Relaxed structures from a DFT study of In on Hf's site in HfO2 (P21/c)

They can include metastable forms and reference structures, such as a clean host or a free molecule. Learned potentials proposed many of the starting structures, and made any amorphous part.

A periodic cell (Hf47InO96, charge -1), relaxed in HSE06:
144
Lattice="-4.2463 10.3485 -5.2284 4.2463 10.3485 5.2284 11.134 -5.1742 -5.2284" pbc="T T T"
Hf 7.778 7.535 -8.922
O 6.151 6.483 -8.026
O 6.654 3.9 -7.766
O 6.682 9.108 -7.731
O 8.527 1.705 -7.05
O 8.522 6.932 -7.07
O 3.389 6.888 -7.043
Hf 5.113 2.811 -6.757
Hf -0.015 7.975 -6.756
Hf 5.136 7.95 -6.754
Hf 7.341 0.217 -6.318
In 7.362 5.344 -6.304
Hf 2.213 5.391 -6.314
Hf 2.222 10.556 -6.311
Hf 7.34 10.565 -6.316
O 9.054 -0.883 -6.023
O 3.913 4.294 -6.026
O 9.139 4.27 -5.998
O -1.194 9.47 -6.028
O 3.933 9.461 -6.022
O 9.066 9.491 -6.028
O 10.904 -3.848 -5.366
O 5.764 1.308 -5.351
O 10.899 1.329 -5.341
O 0.636 6.506 -5.346
O 5.723 6.519 -5.309
O 10.907 6.51 -5.337
O 0.646 11.678 -5.343
O 5.767 11.678 -5.344
O 10.896 11.688 -5.34
O 6.201 3.791 -5.096
O 1.118 9.014 -5.112
O 6.259 9.021 -5.116
O 8.086 0.881 -4.436
O 2.946 6.043 -4.426
O 8.114 6.065 -4.353
O -2.164 11.224 -4.441
O 2.959 11.219 -4.426
O 8.085 11.233 -4.431
Hf 4.685 4.967 -4.15
Hf 9.798 -0.219 -4.137
Hf 9.8 4.957 -4.136
Hf -0.456 10.131 -4.14
Hf 4.678 10.125 -4.146
Hf 9.799 10.135 -4.139
Hf 9.8 15.318 -4.137
Hf 6.897 2.368 -3.703
Hf 12.032 2.373 -3.701
Hf 1.775 7.542 -3.7
Hf 6.906 7.531 -3.708
Hf 12.027 7.548 -3.701
Hf 1.771 12.718 -3.699
Hf 6.899 12.722 -3.702
Hf 12.02 12.733 -3.697
O 8.599 -1.692 -3.406
O 3.489 3.466 -3.409
O 8.614 3.456 -3.403
O -1.634 8.635 -3.414
O 3.49 8.634 -3.411
O 8.615 8.653 -3.403
O -1.633 13.821 -3.423
O 3.489 13.808 -3.416
O 8.593 13.827 -3.411
O 5.329 1.256 -2.73
O 10.456 1.263 -2.729
O 0.214 6.417 -2.734
O 5.327 6.428 -2.714
O 10.466 6.438 -2.718
O 0.204 11.6 -2.729
O 5.325 11.606 -2.732
O 10.453 11.601 -2.73
O 5.323 16.78 -2.73
O 5.8 -1.254 -2.498
O 0.682 3.913 -2.498
O 5.807 3.92 -2.491
O 10.932 3.919 -2.495
O 0.684 9.089 -2.501
O 5.8 9.098 -2.499
O 10.937 9.092 -2.497
O 0.682 14.266 -2.5
O 5.798 14.269 -2.499
O 2.524 1.709 -1.82
O 7.644 1.705 -1.808
O 12.773 1.715 -1.814
O 2.518 6.887 -1.811
O 7.631 6.906 -1.789
O 12.78 6.88 -1.819
O 2.518 12.057 -1.816
O 7.641 12.057 -1.82
O 2.515 17.232 -1.815
Hf -0.89 2.803 -1.527
Hf 4.237 2.805 -1.53
Hf 9.358 2.802 -1.528
Hf -0.886 7.975 -1.522
Hf 4.237 7.977 -1.528
Hf 9.357 7.978 -1.526
Hf -0.917 13.141 -1.533
Hf 4.231 13.149 -1.53
Hf 1.336 0.216 -1.092
Hf 1.335 5.386 -1.085
Hf 6.459 5.393 -1.085
Hf 11.586 5.394 -1.086
Hf 1.33 10.559 -1.082
Hf 6.461 10.564 -1.091
Hf 1.327 15.735 -1.083
O 3.053 4.299 -0.799
O 8.175 4.301 -0.798
O 13.299 4.298 -0.8
O 3.057 9.477 -0.801
O 8.175 9.475 -0.795
O 3.046 14.645 -0.801
O 4.888 6.508 -0.108
O 10.006 6.503 -0.114
O 4.893 11.68 -0.12
O 0.235 3.846 0.113
O 5.365 3.842 0.116
O 10.486 3.843 0.114
O 0.287 9.015 0.127
O 5.368 9.017 0.115
O 10.489 9.011 0.115
O 0.238 14.198 0.122
O 5.359 14.19 0.114
O 0.241 19.371 0.103
O 7.198 6.044 0.808
O 2.082 6.054 0.797
O 12.319 6.055 0.791
O 2.088 11.234 0.797
O 7.205 11.225 0.797
O 2.077 16.4 0.797
Hf 3.796 4.957 1.091
Hf 8.919 4.96 1.087
Hf 3.797 10.135 1.083
Hf 8.922 10.134 1.084
Hf 3.79 15.309 1.085
Hf 6.019 7.545 1.53
Hf 11.149 7.549 1.531
Hf 6.026 12.725 1.526
O 2.617 8.64 1.818
O 7.734 8.636 1.814
O 2.61 13.816 1.818
O 4.447 6.43 2.504
O 4.455 11.605 2.49
O 4.929 9.092 2.725
Hf 3.353 7.982 3.704

A periodic cell (Hf47InO96, charge -1), relaxed in DD-r2SCAN (22% exact exchange):
144
Lattice="-4.2408 10.328 -5.2028 4.2408 10.328 5.2028 11.0645 -5.164 -5.2028" pbc="T T T"
Hf 7.712 7.523 -8.876
O 6.094 6.464 -7.975
O 6.605 3.894 -7.732
O 6.632 9.092 -7.698
O 8.449 1.723 -6.996
O 3.336 6.896 -6.989
O 8.443 6.939 -7.012
Hf 5.071 2.803 -6.723
Hf 5.091 7.933 -6.72
Hf -0.033 7.957 -6.722
Hf 7.284 0.213 -6.287
In 7.303 5.333 -6.273
Hf 2.182 5.378 -6.283
Hf 2.19 10.533 -6.28
Hf 7.284 10.541 -6.285
O 9.007 -0.86 -6.012
O 3.891 4.307 -6.015
O 9.089 4.288 -5.989
O -1.192 9.473 -6.017
O 3.909 9.464 -6.01
O 9.018 9.494 -6.017
O 10.827 -3.838 -5.332
O 5.714 1.309 -5.318
O 10.823 1.329 -5.309
O 0.611 6.496 -5.313
O 5.674 6.51 -5.279
O 10.831 6.5 -5.305
O 0.62 11.658 -5.311
O 5.716 11.658 -5.312
O 10.82 11.667 -5.308
O 6.165 3.786 -5.078
O 1.104 8.995 -5.092
O 6.218 9.002 -5.096
O 8.018 0.859 -4.395
O 2.904 6.011 -4.386
O -2.182 11.181 -4.399
O 2.915 11.177 -4.386
O 8.017 11.19 -4.391
O 8.041 6.029 -4.312
Hf 9.74 -0.214 -4.116
Hf 4.652 4.96 -4.13
Hf 9.739 4.951 -4.117
Hf -0.464 10.115 -4.118
Hf 4.643 10.109 -4.125
Hf 9.74 10.119 -4.119
Hf 9.742 15.29 -4.116
Hf 6.851 2.368 -3.686
Hf 11.96 2.372 -3.682
Hf 1.753 7.531 -3.682
Hf 6.858 7.52 -3.69
Hf 11.955 7.537 -3.683
Hf 1.749 12.697 -3.68
Hf 6.852 12.7 -3.683
Hf 11.948 12.711 -3.679
O 8.56 -1.71 -3.408
O 3.476 3.439 -3.41
O 8.577 3.427 -3.405
O -1.622 8.597 -3.416
O 3.477 8.597 -3.412
O 8.577 8.614 -3.405
O -1.62 13.771 -3.424
O 3.476 13.761 -3.417
O 8.555 13.778 -3.413
O 5.288 1.252 -2.711
O 10.389 1.258 -2.71
O 0.197 6.403 -2.714
O 5.285 6.414 -2.695
O 10.399 6.424 -2.7
O 0.188 11.576 -2.71
O 5.283 11.581 -2.713
O 10.387 11.576 -2.711
O 5.282 16.745 -2.711
O 5.769 -1.249 -2.491
O 0.677 3.908 -2.49
O 5.777 3.914 -2.485
O 10.877 3.914 -2.487
O 0.68 9.074 -2.494
O 5.77 9.082 -2.492
O 10.881 9.077 -2.489
O 0.677 14.24 -2.493
O 5.768 14.243 -2.492
O 2.49 1.727 -1.792
O 7.586 1.724 -1.781
O 12.69 1.733 -1.786
O 2.485 6.894 -1.784
O 7.572 6.914 -1.762
O 12.697 6.888 -1.791
O 2.485 12.054 -1.789
O 7.583 12.054 -1.792
O 2.482 17.22 -1.787
Hf -0.889 2.794 -1.518
Hf 4.213 2.797 -1.521
Hf 9.308 2.794 -1.52
Hf -0.887 7.958 -1.514
Hf 4.213 7.958 -1.519
Hf 9.307 7.959 -1.519
Hf -0.916 13.112 -1.524
Hf 4.207 13.12 -1.521
Hf 1.324 0.213 -1.086
Hf 1.323 5.373 -1.079
Hf 6.422 5.38 -1.081
Hf 11.524 5.38 -1.081
Hf 1.317 10.536 -1.077
Hf 6.424 10.54 -1.086
Hf 1.315 15.701 -1.077
O 3.049 4.312 -0.813
O 8.147 4.314 -0.813
O 13.246 4.311 -0.814
O 3.053 9.479 -0.814
O 8.147 9.478 -0.81
O 3.043 14.637 -0.815
O 4.857 6.498 -0.102
O 9.95 6.493 -0.108
O 4.861 11.66 -0.113
O 0.24 3.836 0.109
O 5.345 3.833 0.111
O 10.441 3.834 0.109
O 0.29 8.995 0.121
O 5.348 8.997 0.109
O 10.444 8.992 0.109
O 0.243 14.168 0.116
O 5.339 14.161 0.109
O 0.246 19.331 0.097
O 2.058 6.021 0.813
O 7.15 6.011 0.822
O 12.247 6.023 0.807
O 2.065 11.191 0.812
O 7.156 11.182 0.813
O 2.054 16.347 0.812
Hf 3.781 4.951 1.086
Hf 8.879 4.954 1.082
Hf 3.782 10.119 1.079
Hf 8.882 10.118 1.08
Hf 3.775 15.282 1.081
Hf 5.991 7.534 1.522
Hf 11.096 7.537 1.524
Hf 5.999 12.703 1.518
O 2.623 8.602 1.791
O 7.716 8.598 1.787
O 2.617 13.768 1.791
O 4.425 6.416 2.497
O 4.433 11.58 2.484
O 4.919 9.077 2.707
Hf 3.348 7.964 3.686

A periodic cell (Hf47InO96, charge -1), relaxed in r2SCAN:
144
Lattice="-4.2421 10.3633 -5.2226 4.2421 10.3633 5.2226 11.0983 -5.1817 -5.2226" pbc="T T T"
Hf 7.743 7.545 -8.912
O 6.118 6.484 -8.007
O 6.633 3.903 -7.762
O 6.663 9.124 -7.725
O 8.481 1.73 -7.021
O 3.357 6.919 -7.014
O 8.477 6.97 -7.038
Hf 5.092 2.816 -6.748
Hf -0.021 7.989 -6.746
Hf 5.115 7.965 -6.743
Hf 7.309 0.219 -6.313
Hf 2.195 5.401 -6.309
In 7.327 5.356 -6.299
Hf 2.203 10.574 -6.306
Hf 7.309 10.582 -6.311
O 9.035 -0.862 -6.037
O 3.908 4.322 -6.04
O 9.123 4.304 -6.014
O -1.186 9.505 -6.042
O 3.926 9.496 -6.035
O 9.048 9.529 -6.043
O 10.857 -3.85 -5.354
O 5.732 1.314 -5.341
O 10.853 1.334 -5.331
O 0.617 6.519 -5.336
O 5.688 6.535 -5.298
O 10.861 6.523 -5.327
O 0.626 11.699 -5.334
O 5.734 11.698 -5.335
O 10.851 11.708 -5.33
O 6.188 3.797 -5.095
O 1.118 9.025 -5.11
O 6.245 9.033 -5.113
O 8.045 0.861 -4.409
O 2.919 6.031 -4.4
O -2.179 11.218 -4.413
O 2.931 11.215 -4.4
O 8.044 11.228 -4.405
O 8.07 6.051 -4.325
Hf 9.77 -0.22 -4.13
Hf 4.669 4.973 -4.142
Hf 9.772 4.963 -4.129
Hf -0.457 10.144 -4.132
Hf 4.662 10.138 -4.139
Hf 9.771 10.148 -4.133
Hf 9.772 15.337 -4.131
Hf 6.871 2.371 -3.701
Hf 11.992 2.375 -3.698
Hf 6.877 7.542 -3.705
Hf 1.762 7.552 -3.698
Hf 11.987 7.558 -3.699
Hf 1.757 12.735 -3.696
Hf 6.87 12.738 -3.7
Hf 11.98 12.749 -3.695
O 8.584 -1.717 -3.424
O 8.6 3.44 -3.421
O 3.487 3.45 -3.425
O -1.623 8.627 -3.431
O 3.489 8.626 -3.427
O 8.6 8.644 -3.42
O -1.619 13.819 -3.441
O 3.487 13.807 -3.432
O 8.577 13.825 -3.429
O 5.301 1.255 -2.723
O 10.414 1.262 -2.723
O 0.199 6.424 -2.727
O 5.298 6.435 -2.707
O 10.424 6.445 -2.712
O 0.19 11.615 -2.722
O 5.295 11.62 -2.725
O 10.411 11.614 -2.723
O 5.295 16.801 -2.723
O 5.79 -1.253 -2.498
O 0.686 3.922 -2.497
O 5.798 3.928 -2.492
O 10.909 3.928 -2.495
O 0.689 9.105 -2.501
O 5.791 9.114 -2.499
O 10.914 9.108 -2.496
O 0.687 14.291 -2.5
O 5.788 14.293 -2.499
O 2.5 1.733 -1.796
O 7.608 1.73 -1.785
O 12.723 1.74 -1.791
O 2.495 6.918 -1.788
O 7.594 6.937 -1.766
O 12.731 6.912 -1.795
O 2.495 12.096 -1.793
O 7.604 12.095 -1.797
O 2.492 17.279 -1.791
Hf -0.887 2.809 -1.522
Hf 4.226 2.811 -1.525
Hf 9.334 2.809 -1.524
Hf -0.883 7.989 -1.518
Hf 4.226 7.99 -1.523
Hf 9.333 7.991 -1.522
Hf -0.913 13.163 -1.529
Hf 4.22 13.17 -1.525
Hf 1.327 0.219 -1.092
Hf 1.326 5.396 -1.085
Hf 6.437 5.403 -1.086
Hf 11.55 5.404 -1.087
Hf 1.32 10.577 -1.083
Hf 6.438 10.581 -1.092
Hf 1.318 15.76 -1.083
O 3.056 4.327 -0.819
O 8.164 4.329 -0.819
O 13.275 4.326 -0.82
O 3.059 9.512 -0.82
O 8.165 9.51 -0.815
O 3.05 14.687 -0.82
O 4.865 6.521 -0.105
O 9.969 6.516 -0.11
O 4.869 11.7 -0.116
O 0.244 3.849 0.111
O 5.361 3.846 0.113
O 10.468 3.846 0.111
O 0.295 9.025 0.124
O 5.363 9.027 0.112
O 10.471 9.022 0.112
O 0.247 14.216 0.119
O 5.354 14.208 0.111
O 0.25 19.397 0.1
O 2.064 6.042 0.818
O 7.167 6.032 0.828
O 12.275 6.043 0.812
O 2.07 11.229 0.817
O 7.173 11.221 0.818
O 2.06 16.403 0.817
Hf 3.791 4.963 1.092
Hf 8.9 4.966 1.088
Hf 3.79 10.148 1.085
Hf 8.902 10.148 1.085
Hf 3.784 15.329 1.086
Hf 6.001 7.555 1.526
Hf 11.117 7.558 1.528
Hf 6.008 12.741 1.523
O 2.625 8.631 1.795
O 7.729 8.627 1.792
O 2.619 13.815 1.796
O 4.427 6.438 2.505
O 4.436 11.619 2.492
O 4.93 9.109 2.719
Hf 3.352 7.996 3.702
